Relaxed structures: P63/mmc BN(0001) on Pnma YCuS2(100)

9 cells of BN(0001) on 2 of YCuS2(100), with [11-20] along [011]; the film is strained by +4.7% and −4.2% in the plane and +0.6% along its normal. The learned potential PET-MAD placed the film on the substrate, for up to three pairs of terminations. DFT then relaxed up to 6 Å on each side of the interface, with the rest of the substrate held and the rest of the film rigid, and the same atoms of each slab alone.

The strained slab of P63/mmc BN(0001) alone (54 B and 54 N atoms), relaxed in r2SCAN+rVV10:
108
Lattice="3.9301 6.2292 0 -3.9301 6.2292 0 0 0 30.24" pbc="T T F"
N 0.383 1.321 6.813
B 0.383 2.732 6.815
N -0.927 3.397 6.813
N 1.693 3.397 6.813
B -0.927 4.809 6.816
B 1.693 4.809 6.816
N -2.237 5.473 6.813
N 0.383 5.473 6.813
N 3.003 5.474 6.813
B -2.237 6.885 6.816
B 0.383 6.885 6.815
B 3.003 6.885 6.816
N -0.927 7.55 6.813
N 1.693 7.55 6.813
B -0.927 8.961 6.815
B 1.693 8.962 6.815
N 0.383 9.626 6.813
B 0.383 11.038 6.815
B 0.382 9.722 10.15
B 0.382 1.416 10.15
N 0.382 2.828 10.15
B -0.928 3.493 10.15
B 1.692 3.493 10.151
N -0.928 4.904 10.15
N 1.692 4.905 10.15
B -2.238 5.569 10.15
B 0.382 5.569 10.15
B 3.002 5.569 10.15
N -2.238 6.981 10.15
N 0.382 6.981 10.15
N 3.002 6.981 10.15
B -0.928 7.645 10.15
B 1.692 7.645 10.15
N -0.928 9.057 10.15
N 1.692 9.057 10.15
N 0.382 11.134 10.15
N 0.372 1.364 13.494
B 0.371 2.776 13.495
N -0.938 3.441 13.494
N 1.682 3.441 13.494
B -0.939 4.852 13.495
B 1.681 4.852 13.495
N -2.248 5.517 13.494
N 0.372 5.517 13.494
N 2.992 5.517 13.494
B -2.249 6.928 13.495
B 0.371 6.928 13.495
B 2.991 6.928 13.495
N -0.938 7.593 13.494
N 1.682 7.593 13.494
B -0.939 9.005 13.495
B 1.681 9.005 13.495
N 0.372 9.67 13.494
B 0.371 11.081 13.495
N 0.369 2.786 16.75
N -0.941 4.862 16.75
N 1.679 4.862 16.75
N -2.251 6.939 16.75
N 0.369 6.939 16.75
N 2.989 6.939 16.75
N -0.941 9.015 16.75
N 1.679 9.015 16.75
N 0.369 11.091 16.75
B 0.369 1.375 16.75
B -0.941 3.451 16.75
B 1.679 3.451 16.75
B -2.251 5.527 16.75
B 0.369 5.527 16.75
B 2.989 5.527 16.75
B -0.941 7.604 16.75
B 1.679 7.604 16.75
B 0.369 9.68 16.75
N 0.379 1.326 20.105
B 0.38 2.738 20.105
N -0.931 3.403 20.105
N 1.689 3.403 20.105
B -0.93 4.814 20.105
B 1.69 4.814 20.105
N -2.241 5.479 20.105
N 0.379 5.479 20.105
N 2.999 5.479 20.105
B -2.241 6.891 20.105
B 0.379 6.891 20.105
B 3 6.891 20.105
N -0.931 7.555 20.105
N 1.689 7.555 20.105
B -0.931 8.967 20.105
B 1.69 8.967 20.105
N 0.379 9.632 20.105
B 0.38 11.044 20.105
B 0.379 1.407 23.459
N 0.379 2.818 23.46
B -0.931 3.483 23.459
B 1.689 3.483 23.459
N -0.931 4.894 23.46
N 1.689 4.894 23.46
B -2.241 5.56 23.459
B 0.379 5.56 23.459
B 2.999 5.56 23.459
N -2.241 6.971 23.46
N 0.379 6.971 23.46
N 2.999 6.971 23.46
B -0.931 7.636 23.459
B 1.689 7.636 23.459
N -0.931 9.047 23.46
N 1.689 9.047 23.46
B 0.379 9.713 23.459
N 0.379 11.123 23.46
